Relaxed crystal structures

RhInSb (F-43m), relaxed in r2SCAN+rVV10:
{"group": "F-43m", "cell": {"a": 6.323}, "sites": [["Rh", "4a", 0, 0, 0], ["In", "4c", 0.25, 0.25, 0.25], ["Sb", "4d", 0.75, 0.75, 0.75]]}

RhInSb (Cmce), relaxed in r2SCAN+rVV10:
{"group": "Cmce", "cell": {"a": 12.429, "b": 6.266, "c": 6.271}, "sites": [["Rh", "8d", 0.1118, 0, 0], ["In", "8e", 0.25, 0.2461, 0.25], ["Sb", "8f", 0, 0.3377, 0.1619]]}

RhInSb (Aem2), relaxed in r2SCAN+rVV10:
{"group": "Aem2", "cell": {"a": 6.274, "b": 12.202, "c": 6.362}, "sites": [["Rh", "8d", 0.7459, 0.1303, 0], ["In", "4a", 0, 0, 0.2459], ["Sb", "4b", 0.5, 0, 0.2505], ["Sb", "4c", 0.9156, 0.25, 0.332], ["In", "4c", 0.5908, 0.25, 0.658]]}
